Relaxed point defects in Zn2AlO2N (Cmc21)

Each is one defect in a periodic cell, named by the atoms that it adds and removes. Nearby atoms may have rearranged, and its site needn't be the most stable one. Unless it was free, the lattice is the bulk crystal's, which may come from another functional.

Zn in place of one O atom (Al12N12O23Zn25, charge -3, atomic moments summing to 0.6 μB), loosely relaxed in r2SCAN:
72
Lattice="-9.4798 0 0 -4.7399 -8.3336 0 0 0 10.2434" pbc="T T T"
Zn -4.727 -6.389 0.059
Zn -7.814 -1.002 0.076
Zn -1.648 -1.005 0.077
N -6.306 -3.862 1.82
N -3.173 -3.858 1.81
N -9.481 -3.83 1.866
O -11.126 -6.219 2.008
O -7.846 -6.236 2.018
O -7.932 -0.972 2.05
O -1.549 -0.973 2.049
Zn -4.761 -0.467 2.033
O -4.747 -6.37 2.082
Al -4.735 -4.603 2.52
Al -11.09 -4.529 2.515
Al -7.874 -4.538 2.515
Zn -3.222 -2.033 2.548
Zn -12.56 -7.433 2.576
Zn -6.399 -7.439 2.576
Zn -9.481 -1.999 2.596
Zn -6.292 -2.047 2.589
Zn -9.509 -6.906 3.119
N -11.059 -4.475 4.401
N -7.897 -4.483 4.398
N -4.74 -4.49 4.404
O -12.673 -7.434 4.58
O -6.289 -7.439 4.575
O -9.471 -2.014 4.635
Zn -4.738 -0.821 4.645
O -6.391 -2.036 4.673
O -3.081 -2.029 4.651
Zn -4.739 -6.347 5.107
Al -9.477 -3.757 5.116
Al -6.317 -3.754 5.117
Al -3.163 -3.746 5.109
O -9.473 -7.211 5.22
Zn -11.199 -6.292 5.182
Zn -7.755 -6.294 5.185
Zn -7.901 -0.931 5.188
Zn -1.569 -0.938 5.187
N -9.479 -3.894 6.989
N -6.316 -3.903 6.975
N -3.162 -3.901 6.968
O -4.743 -1.003 6.952
O -4.748 -6.384 7.149
O -11.19 -6.332 7.185
O -7.779 -6.329 7.19
O -7.933 -0.93 7.162
O -1.548 -0.922 7.164
Zn -9.484 -7.432 7.369
Zn -6.292 -1.998 7.537
Zn -3.19 -1.997 7.528
Al -11.072 -4.624 7.698
Al -7.888 -4.622 7.699
Al -4.737 -4.642 7.657
Zn -9.485 -2.029 7.712
Zn -12.67 -7.438 7.814
Zn -6.303 -7.434 7.821
O -9.467 -7.411 9.344
N -4.74 -4.555 9.527
O -3.112 -2.089 9.541
N -11.042 -4.536 9.557
N -7.906 -4.532 9.56
O -6.337 -2.079 9.557
O -9.471 -2.016 9.735
O -12.64 -7.467 9.769
O -6.313 -7.462 9.782
Zn -4.711 -0.95 10.083
Zn -10.951 -6.455 10.237
Zn -7.993 -6.445 10.236
Al -9.476 -3.765 10.231
Al -6.314 -3.77 10.191
Al -3.157 -3.781 10.183

Zn in place of one N atom (Al12N11O24Zn25, charge +1), loosely relaxed in r2SCAN:
72
Lattice="-9.4798 0 0 -4.7399 -8.3336 0 0 0 10.2434" pbc="T T T"
Zn -11.018 -6.321 0.018
Zn -7.908 -6.329 0.013
Al -6.33 -3.735 0.016
Al -3.147 -3.738 0.017
Zn -7.941 -0.959 0.084
Zn -1.526 -0.966 0.09
Zn -4.73 -0.937 0.074
Zn -9.5 -3.725 1.304
N -6.364 -3.896 1.899
N -3.12 -3.9 1.902
O -4.738 -6.331 2.027
O -4.75 -0.97 2.04
O -11.076 -6.433 2.068
O -7.889 -6.429 2.059
O -7.834 -0.868 2.064
O -1.691 -0.826 2.06
Zn -3.16 -2.018 2.547
Zn -9.471 -7.466 2.63
Zn -12.684 -7.389 2.627
Zn -6.281 -7.364 2.641
Al -4.743 -4.614 2.566
Zn -6.326 -2.021 2.551
Zn -9.519 -1.755 2.569
Al -11.167 -4.783 2.728
Al -7.815 -4.776 2.71
N -4.739 -4.521 4.433
N -7.901 -4.532 4.545
O -9.477 -7.482 4.614
O -12.657 -7.409 4.595
O -6.294 -7.407 4.614
N -11.059 -4.533 4.552
O -9.473 -2.004 4.635
O -6.295 -2.034 4.585
O -3.171 -2.038 4.584
Zn -11.048 -6.439 5.147
Zn -7.907 -6.433 5.148
Al -6.289 -3.751 5.137
Al -3.193 -3.752 5.141
Zn -7.823 -0.927 5.089
Zn -1.646 -0.929 5.088
Zn -4.734 -6.353 5.181
Al -9.479 -3.745 5.168
Zn -4.728 -0.992 5.204
N -6.29 -3.836 7.001
N -3.19 -3.839 7.002
O -1.702 -0.859 7.05
O -7.779 -0.845 7.054
O -11.06 -6.381 7.164
O -7.911 -6.377 7.165
O -4.741 -6.349 7.211
N -9.481 -3.799 7.155
O -4.739 -0.931 7.178
Zn -9.478 -1.689 7.326
Al -11.159 -4.666 7.611
Al -7.801 -4.663 7.612
Al -4.74 -4.598 7.715
Zn -6.314 -1.987 7.729
Zn -3.169 -1.992 7.732
Zn -12.642 -7.404 7.813
Zn -9.483 -7.432 7.767
Zn -6.324 -7.412 7.779
Al -9.478 -3.53 9.131
O -9.465 -1.768 9.319
N -11.044 -4.463 9.514
N -7.91 -4.458 9.511
N -4.739 -4.482 9.587
O -9.472 -7.418 9.737
O -6.336 -7.422 9.734
O -12.606 -7.41 9.768
O -6.327 -1.992 9.756
O -3.141 -1.997 9.753
Zn -4.741 -6.359 10.236

Zn in place of one N atom (Al12N11O24Zn25, charge +3), loosely relaxed in r2SCAN:
72
Lattice="-9.4798 0 0 -4.7399 -8.3336 0 0 0 10.2434" pbc="T T T"
Zn -7.868 -0.953 0.045
Zn -4.727 -0.963 0.046
Zn -1.602 -0.956 0.051
Zn -9.416 -3.217 1.362
N -6.338 -3.85 1.844
N -3.145 -3.848 1.841
O -4.746 -6.352 2.02
O -11.019 -6.32 2.033
O -7.947 -6.322 2.037
O -4.745 -0.929 2.018
O -7.929 -0.935 2.055
O -1.571 -0.923 2.057
Al -4.738 -4.611 2.523
Zn -6.306 -1.997 2.549
Zn -3.182 -1.996 2.543
Zn -12.622 -7.368 2.556
Zn -9.484 -7.442 2.626
Zn -6.348 -7.365 2.565
Al -11.194 -4.665 2.656
Al -7.751 -4.682 2.674
Zn -9.495 -1.431 3.045
N -4.742 -4.515 4.383
O -12.651 -7.44 4.534
O -6.308 -7.442 4.541
N -11.042 -4.502 4.482
N -7.911 -4.504 4.495
O -9.477 -7.459 4.587
O -6.303 -2.003 4.571
O -3.152 -2.006 4.566
O -9.468 -1.963 4.881
Zn -11.056 -6.408 5.1
Zn -7.898 -6.411 5.108
Zn -4.738 -6.358 5.111
Al -6.284 -3.736 5.099
Al -3.194 -3.74 5.089
Al -9.479 -3.762 5.183
Zn -4.723 -0.965 5.186
Zn -7.729 -0.872 5.255
Zn -1.727 -0.879 5.255
N -3.202 -3.849 6.94
N -6.287 -3.845 6.951
O -11.08 -6.417 7.111
O -7.898 -6.41 7.12
O -4.754 -6.371 7.152
N -9.483 -3.854 7.169
O -7.84 -0.894 7.213
O -4.739 -0.94 7.152
O -1.64 -0.897 7.214
Zn -9.479 -1.845 7.327
Al -11.204 -4.706 7.571
Al -7.766 -4.701 7.583
Zn -9.489 -7.439 7.745
Al -4.743 -4.619 7.659
Zn -6.284 -2.026 7.712
Zn -3.198 -2.031 7.706
Zn -12.668 -7.385 7.808
Zn -6.318 -7.39 7.812
Al -9.492 -3.768 9.156
N -11.108 -4.553 9.452
N -7.869 -4.543 9.471
N -4.744 -4.509 9.533
O -9.48 -7.447 9.715
O -6.322 -2.015 9.734
O -3.142 -2.019 9.726
O -12.639 -7.444 9.771
O -6.324 -7.445 9.774
O -9.475 -2.136 9.907
Zn -11.031 -6.36 10.231
Zn -7.927 -6.361 10.232
Zn -4.741 -6.349 10.231
Al -6.321 -3.765 10.202
Al -3.162 -3.767 10.199

Zn in place of one N atom (Al12N11O24Zn25, charge +5), loosely relaxed in r2SCAN:
72
Lattice="-9.4798 0 0 -4.7399 -8.3336 0 0 0 10.2434" pbc="T T T"
Zn -4.724 -0.976 0.049
Zn -9.47 -2.106 1.544
N -6.337 -3.861 1.832
N -3.152 -3.861 1.833
O -4.762 -6.375 2.015
O -10.996 -6.344 1.998
O -7.989 -6.347 2.002
O -4.737 -0.962 2.017
O -7.997 -1.002 2.074
O -1.471 -1.018 2.084
Zn -12.592 -7.389 2.375
Zn -6.399 -7.406 2.386
Al -4.744 -4.619 2.509
Zn -6.311 -2.01 2.549
Zn -9.498 -7.49 2.632
Zn -3.171 -2.012 2.552
Al -11.385 -4.801 2.714
Al -7.577 -4.808 2.714
Zn -9.475 -0.601 3.616
O -12.729 -7.585 4.442
O -6.238 -7.582 4.445
N -4.737 -4.55 4.37
N -11.039 -4.537 4.463
N -7.918 -4.538 4.464
O -9.482 -7.478 4.58
O -6.284 -2.04 4.554
O -3.165 -2.038 4.559
O -9.467 -1.963 4.988
Zn -11.082 -6.469 5.095
Zn -7.878 -6.47 5.097
Zn -4.739 -6.367 5.12
Al -6.276 -3.761 5.099
Al -3.2 -3.759 5.101
Al -9.478 -3.768 5.183
Zn -4.724 -0.989 5.178
Zn -7.609 -0.943 5.394
Zn -1.833 -0.946 5.399
N -6.293 -3.881 6.938
N -3.191 -3.882 6.94
O -11.094 -6.428 7.081
O -7.892 -6.425 7.084
O -4.754 -6.396 7.131
O -4.74 -0.965 7.129
N -9.483 -3.885 7.164
Zn -9.474 -1.897 7.282
O -7.83 -0.909 7.313
O -1.642 -0.91 7.321
Al -11.171 -4.71 7.583
Al -7.793 -4.708 7.584
Al -4.743 -4.642 7.648
Zn -9.494 -7.459 7.691
Zn -6.25 -2.077 7.706
Zn -3.231 -2.075 7.703
Zn -12.668 -7.37 7.814
Zn -6.323 -7.368 7.813
Al -9.479 -3.774 9.279
N -11.103 -4.554 9.465
N -7.858 -4.557 9.467
N -4.74 -4.524 9.519
O -9.481 -7.485 9.666
O -6.285 -2.051 9.725
O -3.167 -2.053 9.721
O -12.633 -7.412 9.802
O -6.333 -7.419 9.803
O -9.462 -2.083 9.864
Zn -7.772 -0.929 10.074
Zn -1.674 -0.94 10.066
Zn -10.988 -6.36 10.171
Zn -7.973 -6.362 10.173
Zn -4.745 -6.339 10.211
Al -6.318 -3.794 10.188
Al -3.162 -3.794 10.19

Zn in place of one N atom (Al12N11O24Zn25, charge -1), loosely relaxed in r2SCAN:
72
Lattice="-9.4798 0 0 -4.7399 -8.3336 0 0 0 10.2434" pbc="T T T"
Zn -7.973 -1.021 0.07
Zn -4.716 -0.986 0.072
Zn -1.457 -1.014 0.072
Zn -9.512 -3.275 1.674
N -6.328 -3.882 1.849
N -3.134 -3.875 1.86
O -7.951 -6.353 2.008
O -4.722 -6.314 2.024
O -4.802 -0.969 2.041
O -1.833 -0.67 1.983
O -11.031 -6.316 2.054
O -7.938 -0.889 2.068
Al -4.728 -4.587 2.536
Zn -6.394 -2.011 2.536
Zn -3.15 -1.994 2.53
Zn -9.479 -7.455 2.59
Zn -12.621 -7.372 2.558
Zn -6.331 -7.256 2.627
Al -7.854 -4.682 2.586
Al -11.135 -4.635 2.718
Zn -9.738 -1.491 2.973
N -7.887 -4.526 4.444
N -4.736 -4.51 4.402
O -12.647 -7.417 4.542
N -11.097 -4.556 4.549
O -9.479 -7.487 4.572
O -6.305 -7.408 4.599
O -6.313 -2.029 4.567
O -3.184 -2.034 4.588
O -9.479 -1.915 4.957
Zn -11.044 -6.429 5.132
Zn -7.926 -6.393 5.107
Zn -4.725 -6.354 5.132
Al -6.3 -3.761 5.09
Al -3.193 -3.757 5.14
Al -9.485 -3.744 5.076
Zn -4.751 -0.99 5.189
Zn -7.79 -0.893 5.181
Zn -1.717 -0.896 5.216
N -6.277 -3.857 6.943
N -9.459 -3.916 6.974
N -3.174 -3.852 6.991
O -11.064 -6.407 7.141
O -7.898 -6.417 7.101
O -7.796 -0.872 7.13
O -1.665 -0.896 7.147
O -4.723 -6.362 7.169
O -4.737 -0.947 7.16
Zn -9.464 -1.934 7.359
Al -7.841 -4.667 7.544
Al -11.074 -4.651 7.579
Al -4.728 -4.614 7.685
Zn -6.315 -2.023 7.712
Zn -3.165 -2.015 7.739
Zn -12.636 -7.414 7.824
Zn -9.478 -7.435 7.751
Zn -6.31 -7.411 7.761
O -9.439 -1.912 9.325
N -7.792 -4.593 9.378
N -11.061 -4.549 9.437
N -4.709 -4.506 9.556
O -9.457 -7.466 9.726
O -6.286 -7.462 9.714
Al -9.397 -3.711 9.708
O -6.32 -2.024 9.739
O -3.124 -2.023 9.747
O -12.6 -7.455 9.791
Zn -7.872 -6.377 10.222
Zn -4.725 -6.373 10.23
Zn -11.003 -6.344 10.238
Al -6.322 -3.783 10.201
Al -3.105 -3.774 10.215

Zn in place of one N atom (Al12N11O24Zn25, charge +2, atomic moments summing to 0.6 μB), loosely relaxed in r2SCAN:
72
Lattice="-9.4798 0 0 -4.7399 -8.3336 0 0 0 10.2434" pbc="T T T"
Zn -11.041 -6.329 0.022
Zn -7.907 -6.334 0.039
Zn -4.741 -6.333 0.015
Al -6.322 -3.708 0.026
Al -3.16 -3.71 0.023
Zn -7.902 -0.911 0.062
Zn -4.734 -0.925 0.068
Zn -1.573 -0.908 0.065
Zn -9.452 -4.165 1.089
N -6.331 -3.877 1.9
N -3.158 -3.875 1.898
O -4.742 -6.357 2.044
O -7.926 -0.976 2.037
O -1.569 -0.969 2.034
O -4.749 -0.931 2.038
O -11.082 -6.381 2.081
O -7.872 -6.407 2.092
Zn -9.496 -2.069 2.523
Zn -12.69 -7.465 2.602
Zn -6.27 -7.47 2.625
Al -4.742 -4.626 2.575
Zn -6.313 -2.005 2.56
Zn -3.174 -1.999 2.554
Zn -9.48 -7.438 2.661
Al -7.716 -4.756 2.742
Al -11.236 -4.724 2.735
N -4.74 -4.515 4.444
N -11.055 -4.521 4.547
O -9.477 -7.46 4.632
O -12.646 -7.409 4.568
O -6.303 -7.415 4.592
N -7.9 -4.527 4.553
O -9.466 -2.028 4.607
O -6.287 -2.024 4.588
O -3.175 -2.028 4.585
Zn -7.836 -0.928 5.059
Zn -1.622 -0.941 5.056
Zn -11.055 -6.426 5.166
Zn -7.895 -6.432 5.175
Zn -4.734 -6.359 5.155
Al -9.476 -3.741 5.181
Al -6.287 -3.739 5.153
Al -3.192 -3.741 5.15
Zn -4.726 -0.971 5.22
N -6.297 -3.828 7.02
N -3.187 -3.832 7.015
O -7.781 -0.835 7.042
O -1.704 -0.839 7.039
O -11.053 -6.36 7.189
O -7.925 -6.35 7.198
O -4.751 -6.338 7.196
N -9.484 -3.76 7.163
O -4.741 -0.92 7.19
Zn -9.483 -1.618 7.329
Al -11.159 -4.653 7.631
Al -7.808 -4.644 7.636
Al -4.742 -4.593 7.717
Zn -6.312 -1.977 7.72
Zn -3.172 -1.98 7.717
Zn -12.656 -7.384 7.78
Zn -9.485 -7.43 7.786
Zn -6.33 -7.388 7.771
Al -9.49 -3.453 9.074
O -9.478 -1.742 9.412
N -4.742 -4.47 9.587
N -11.007 -4.424 9.568
N -7.962 -4.412 9.575
O -12.616 -7.379 9.747
O -6.342 -7.379 9.736
O -3.144 -1.978 9.746
O -9.476 -7.397 9.754
O -6.328 -1.975 9.751

Zn in place of one N atom (Al12N11O24Zn25, charge +4, atomic moments summing to 0.5 μB), loosely relaxed in r2SCAN:
72
Lattice="-9.4798 0 0 -4.7399 -8.3336 0 0 0 10.2434" pbc="T T T"
Zn -4.725 -0.97 0.039
Zn -9.471 -2.47 1.687
N -6.326 -3.853 1.833
N -3.156 -3.851 1.832
O -4.751 -6.374 2.007
O -10.99 -6.319 1.99
O -7.984 -6.321 1.996
O -4.736 -0.944 2.016
O -8.038 -1.025 2.07
O -1.434 -1.029 2.07
Zn -12.575 -7.372 2.398
Zn -6.4 -7.38 2.4
Al -4.739 -4.625 2.519
Zn -6.318 -1.998 2.548
Zn -3.157 -1.998 2.548
Zn -9.491 -7.464 2.623
Al -11.25 -4.695 2.643
Al -7.707 -4.702 2.645
Zn -9.477 -0.673 3.516
O -12.726 -7.579 4.433
O -6.244 -7.579 4.434
N -4.739 -4.555 4.381
N -11.04 -4.525 4.451
N -7.918 -4.525 4.453
O -9.484 -7.478 4.576
O -6.289 -2.036 4.558
O -3.169 -2.036 4.559
O -9.471 -1.958 4.977
Zn -11.089 -6.444 5.051
Zn -7.875 -6.446 5.051
Zn -4.742 -6.382 5.114
Al -6.284 -3.766 5.089
Al -3.194 -3.767 5.088
Al -9.479 -3.764 5.173
Zn -4.728 -0.988 5.184
Zn -7.646 -0.942 5.369
Zn -1.814 -0.944 5.374
N -6.295 -3.866 6.937
N -3.188 -3.868 6.936
O -11.098 -6.425 7.059
O -7.886 -6.424 7.059
O -4.754 -6.392 7.136
O -4.74 -0.966 7.139
N -9.481 -3.885 7.157
Zn -9.477 -1.906 7.327
O -7.84 -0.907 7.289
O -1.637 -0.911 7.295
Al -11.167 -4.706 7.573
Al -7.795 -4.706 7.574
Al -4.742 -4.632 7.641
Zn -9.493 -7.449 7.674
Zn -6.271 -2.06 7.726
Zn -3.213 -2.062 7.725
Zn -12.664 -7.379 7.817
Zn -6.327 -7.38 7.815
Al -9.48 -3.777 9.321
N -11.11 -4.56 9.453
N -7.849 -4.56 9.456
N -4.74 -4.519 9.516
O -9.479 -7.477 9.652
O -6.307 -2.031 9.742
O -3.148 -2.033 9.738
O -12.632 -7.436 9.798
O -6.332 -7.437 9.797
O -9.467 -2.108 9.937
Zn -10.998 -6.367 10.168
Zn -7.962 -6.366 10.173
Zn -4.742 -6.343 10.211
Al -6.316 -3.782 10.191
Al -3.162 -3.783 10.191
Zn -7.838 -0.955 10.211
Zn -1.616 -0.958 10.207

Zn in place of one N atom (Al12N11O24Zn25, charge -2, atomic moments summing to 0.5 μB), loosely relaxed in r2SCAN:
72
Lattice="-9.4798 0 0 -4.7399 -8.3336 0 0 0 10.2434" pbc="T T T"
Zn -11.122 -6.427 0.004
Zn -7.96 -6.37 0.001
Zn -8.005 -1.041 0.045
Zn -1.534 -1.038 0.065
Zn -4.825 -1.002 0.164
O -7.088 -0.446 1.616
N -6.291 -3.895 1.849
Zn -9.329 -3.022 1.825
N -3.169 -3.89 1.85
O -7.964 -6.296 2.047
O -4.74 -6.331 2.024
O -10.988 -6.242 2.034
O -1.616 -0.86 2.028
O -4.615 -1.016 2.114
Al -4.726 -4.608 2.546
Zn -6.429 -2.002 2.518
Zn -9.533 -7.487 2.551
Zn -12.599 -7.35 2.564
Zn -6.36 -7.348 2.577
Al -11.075 -4.561 2.586
Zn -3.061 -2.05 2.555
Al -7.807 -4.612 2.659
Zn -9.291 -1.142 3.027
N -4.741 -4.523 4.416
N -7.882 -4.551 4.504
N -11.076 -4.521 4.459
O -9.488 -7.477 4.556
O -12.626 -7.398 4.574
O -6.337 -7.422 4.573
O -3.171 -2.05 4.601
O -6.296 -2.05 4.578
O -9.535 -1.976 5.04
Zn -11.028 -6.383 5.109
Zn -7.931 -6.416 5.136
Zn -4.75 -6.378 5.113
Al -9.487 -3.771 5.109
Al -6.3 -3.772 5.121
Al -3.178 -3.775 5.117
Zn -7.817 -0.932 5.141
Zn -4.738 -0.984 5.156
Zn -1.702 -0.908 5.2
N -9.502 -3.96 6.997
N -6.324 -3.89 6.976
N -3.192 -3.889 6.977
O -11.075 -6.421 7.127
O -4.787 -6.375 7.15
O -4.756 -0.964 7.132
O -7.836 -0.91 7.093
O -7.93 -6.425 7.158
O -1.703 -0.897 7.156
Zn -9.508 -1.97 7.356
Al -11.104 -4.683 7.613
Al -7.898 -4.676 7.611
Zn -12.679 -7.43 7.716
Al -4.759 -4.636 7.679
Zn -6.338 -2.033 7.677
Zn -3.197 -2.039 7.73
Zn -9.511 -7.473 7.769
Zn -6.345 -7.429 7.812
O -9.516 -1.928 9.331
N -11.118 -4.58 9.467
N -7.906 -4.557 9.468
N -4.761 -4.532 9.542
O -12.714 -7.45 9.646
O -9.516 -7.489 9.74
O -6.331 -2.071 9.668
O -3.193 -2.037 9.741
O -6.374 -7.467 9.772
Al -9.525 -3.684 9.836
Zn -4.771 -6.39 10.234
Al -6.356 -3.789 10.212
Al -3.167 -3.786 10.221

Zn in place of one Al atom (Al11N12O24Zn25, charge -1), relaxed in r2SCAN:
72
Lattice="-9.4798 0 0 -4.7399 -8.3336 0 0 0 10.2434" pbc="T T T"
Zn -7.895 -0.947 0.058
Zn -4.723 -0.945 0.058
Zn -1.556 -0.948 0.058
N -6.32 -3.837 1.849
N -3.161 -3.839 1.852
O -11.076 -6.338 2.039
O -7.913 -6.339 2.04
O -4.754 -6.338 2.03
N -9.48 -3.834 1.988
O -7.89 -0.891 2.047
O -4.737 -0.897 2.04
O -1.585 -0.891 2.047
Al -4.742 -4.586 2.524
Zn -9.478 -1.982 2.539
Zn -6.321 -1.989 2.54
Zn -3.155 -1.99 2.54
Zn -12.657 -7.379 2.619
Zn -9.497 -7.378 2.618
Zn -6.337 -7.378 2.619
Al -11.059 -4.584 2.552
Al -7.9 -4.584 2.55
N -11.072 -4.501 4.43
N -7.881 -4.501 4.428
N -4.735 -4.495 4.399
O -12.645 -7.43 4.597
O -9.479 -7.433 4.595
O -6.314 -7.43 4.596
O -9.462 -1.985 4.605
O -6.298 -1.988 4.582
O -3.146 -1.989 4.583
Zn -11.062 -6.348 5.111
Zn -7.896 -6.347 5.112
Zn -4.739 -6.339 5.115
Al -9.476 -3.746 5.08
Al -6.308 -3.74 5.089
Al -3.163 -3.74 5.091
Zn -7.881 -0.947 5.18
Zn -4.72 -0.945 5.182
Zn -1.56 -0.947 5.18
N -9.481 -3.854 6.955
N -6.308 -3.838 6.952
N -3.171 -3.838 6.955
O -11.074 -6.361 7.13
O -7.913 -6.36 7.131
O -7.886 -0.904 7.143
O -1.588 -0.902 7.143
O -4.752 -6.344 7.154
O -4.737 -0.904 7.157
Al -11.068 -4.601 7.644
Al -7.891 -4.6 7.643
Zn -9.496 -7.386 7.747
Al -4.74 -4.588 7.663
Zn -9.479 -2.01 7.686
Zn -6.322 -1.998 7.674
Zn -3.154 -1.997 7.673
Zn -12.651 -7.399 7.755
Zn -6.337 -7.396 7.756
N -11.162 -4.547 9.477
N -7.793 -4.548 9.476
N -4.737 -4.482 9.533
O -9.466 -1.836 9.641
O -12.638 -7.424 9.726
O -9.481 -7.432 9.724
O -6.324 -7.424 9.726
O -6.299 -1.984 9.715
O -3.152 -1.987 9.713
Zn -11.059 -6.328 10.23
Zn -7.903 -6.327 10.23
Zn -4.741 -6.337 10.22
Zn -9.476 -3.799 10.237
Al -6.317 -3.745 10.208
Al -3.157 -3.746 10.211

Al in place of one O atom (Al13N12O23Zn24, charge +1), loosely relaxed in r2SCAN:
72
Lattice="-9.4798 0 0 -4.7399 -8.3336 0 0 0 10.2434" pbc="T T T"
Al -3.183 -3.695 0.013
Zn -4.689 -6.35 0.051
Zn -1.616 -0.958 0.087
Zn -4.872 -0.848 0.228
Al -11.601 -7.971 1.296
N -9.498 -3.863 1.85
N -6.336 -3.776 1.851
N -3.164 -3.814 1.875
O -7.959 -6.396 2.013
O -4.827 -6.306 2.098
O -1.54 -0.957 2.052
O -11.292 -6.454 2.185
O -7.853 -0.664 2.352
Al -11.091 -4.639 2.53
Al -7.916 -4.615 2.517
Al -4.755 -4.538 2.539
Zn -9.411 -1.987 2.529
Zn -6.042 -1.915 2.546
Zn -9.23 -7.923 2.556
Zn -6.381 -7.438 2.603
Zn -3.268 -1.907 2.567
Zn -13.001 -7.187 3.202
N -11.046 -4.533 4.414
N -7.883 -4.511 4.383
N -4.723 -4.506 4.417
O -9.454 -7.48 4.512
O -6.287 -7.451 4.589
O -9.436 -2.006 4.602
O -6.289 -2.01 4.604
O -3.059 -2.049 4.631
Zn -7.897 -6.365 5.039
O -12.654 -7.43 5.069
Zn -10.927 -6.354 5.08
Al -9.462 -3.768 5.06
Al -6.315 -3.764 5.075
Al -3.136 -3.775 5.107
Zn -4.64 -1 5.102
Zn -7.858 -1.059 5.226
Zn -1.547 -0.959 5.181
Zn -4.903 -6.259 5.258
N -9.461 -3.864 6.935
N -6.296 -3.894 6.945
N -3.171 -3.851 6.985
O -7.853 -6.341 7.081
O -4.705 -0.932 7.063
O -11.001 -6.327 7.229
O -1.609 -0.895 7.169
Zn -12.623 -7.364 7.293
O -4.773 -6.352 7.253
O -7.891 -0.955 7.35
Zn -9.372 -7.443 7.607
Al -7.883 -4.607 7.632
Al -11.054 -4.542 7.621
Zn -6.184 -2.066 7.576
Zn -9.594 -2.049 7.598
Al -4.731 -4.599 7.71
Zn -3.176 -1.997 7.731
Zn -6.353 -7.406 7.817
N -7.906 -4.483 9.512
N -11.073 -4.393 9.501
Zn -7.889 -1.03 9.492
O -9.346 -7.409 9.563
N -4.725 -4.519 9.576
O -6.258 -2.06 9.594
O -9.527 -1.992 9.678
O -6.252 -7.433 9.776
Zn -10.882 -6.263 9.754
O -3.27 -1.925 9.783
O -12.504 -7.48 10.042
Zn -7.842 -6.327 10.227
Al -6.319 -3.752 10.209
Al -9.473 -3.723 10.225

Al in place of one O atom (Al13N12O23Zn24, charge +3), loosely relaxed in r2SCAN:
72
Lattice="-9.4798 0 0 -4.7399 -8.3336 0 0 0 10.2434" pbc="T T T"
Zn -7.977 -6.359 0.05
Zn -4.762 -6.367 0.013
Zn -1.593 -0.921 0.062
Zn -4.643 -1.125 0.469
Al -11.296 -7.749 0.989
N -9.479 -3.863 1.842
N -3.142 -3.866 1.853
N -6.317 -3.84 1.865
O -7.584 -0.646 1.874
O -1.541 -0.914 2.042
O -7.936 -6.39 2.056
O -4.744 -6.367 2.052
O -11.11 -6.49 2.194
Al -11.05 -4.659 2.532
Al -7.903 -4.617 2.546
Al -4.734 -4.604 2.538
Zn -9.488 -2.021 2.525
Zn -6.227 -1.991 2.546
Zn -3.128 -2.007 2.549
Zn -6.336 -7.394 2.63
Zn -9.259 -7.722 2.697
Zn -12.871 -7.37 3
N -11.046 -4.511 4.412
N -7.879 -4.509 4.405
N -4.734 -4.509 4.403
O -9.423 -1.973 4.535
O -3.123 -2.001 4.545
O -9.445 -7.499 4.623
O -6.31 -7.441 4.601
O -6.287 -1.997 4.559
O -12.641 -7.465 4.893
Zn -10.985 -6.353 5.04
Al -9.451 -3.741 5.049
Zn -7.882 -6.343 5.104
Al -6.308 -3.757 5.094
Al -3.161 -3.751 5.067
Zn -4.821 -6.301 5.177
Zn -4.688 -1.02 5.219
Zn -1.551 -0.955 5.175
Zn -7.853 -1.056 5.291
N -9.453 -3.807 6.915
N -3.193 -3.801 6.939
N -6.316 -3.853 6.975
O -7.929 -6.342 7.17
O -4.772 -6.339 7.203
O -4.734 -0.92 7.183
O -1.604 -0.89 7.153
O -11.037 -6.305 7.271
O -7.864 -0.948 7.32
Zn -12.68 -7.391 7.431
Al -11.061 -4.439 7.545
Zn -9.431 -7.438 7.61
Al -7.905 -4.58 7.649
Zn -9.545 -1.994 7.626
Al -4.738 -4.582 7.674
Zn -6.231 -2.051 7.718
Zn -3.159 -1.986 7.728
Zn -6.352 -7.389 7.769
Zn -11.046 -6.162 9.399
N -11.071 -4.313 9.437
N -7.92 -4.519 9.536
N -4.73 -4.528 9.552
O -6.38 -7.408 9.747
O -9.542 -1.996 9.691
O -6.231 -2.013 9.775
O -3.192 -1.963 9.771
O -12.503 -7.444 9.895
Zn -7.926 -1.098 9.863
O -9.808 -7.53 10.078
Al -6.317 -3.79 10.233
Al -9.482 -3.736 10.217
Al -3.177 -3.734 10.228
